Relaxed crystal structures

Be2BrF3 (Ima2), relaxed in r2SCAN:
{"group": "Ima2", "cell": {"a": 12.006, "b": 7.26, "c": 4.743}, "sites": [["Be", "8c", 0.0958, 0.1337, 0.075], ["Br", "4b", 0.25, 0.9764, 0.984], ["F", "4a", 0, 0, 0.0054], ["F", "8c", 0.0884, 0.1941, 0.3853]]}

Be2BrF3 (P21), relaxed in r2SCAN:
{"group": "P2_1", "cell": {"a": 5.389, "b": 4.846, "c": 6.673, "beta": 92.17}, "sites": [["Be", "2a", 0.9815, 0, 0.1908], ["Be", "2a", 0.3369, 0.7803, 0.5072], ["Br", "2a", 0.2457, 0.2531, 0.026], ["F", "2a", 0.1361, 0.8145, 0.3343], ["F", "2a", 0.8019, 0.1805, 0.306], ["F", "2a", 0.4648, 0.063, 0.5457]]}

Zn2BrF3 (P21), relaxed in r2SCAN:
{"group": "P2_1", "cell": {"a": 6.315, "b": 4.013, "c": 8.323, "beta": 98.19}, "sites": [["Zn", "2a", 0.9499, 0, 0.1657], ["Zn", "2a", 0.3109, 0.7859, 0.525], ["Br", "2a", 0.2547, 0.2663, 0.0736], ["F", "2a", 0.0684, 0.7748, 0.3604], ["F", "2a", 0.7538, 0.2774, 0.259], ["F", "2a", 0.3806, 0.2832, 0.5143]]}

KBrF4 (I4/mcm), relaxed in r2SCAN:
{"group": "I4/mcm", "cell": {"a": 6.171, "c": 11.057}, "sites": [["K", "4a", 0, 0, 0.25], ["Br", "4d", 0, 0.5, 0], ["F", "16l", 0.1551, 0.6551, 0.1226]]}
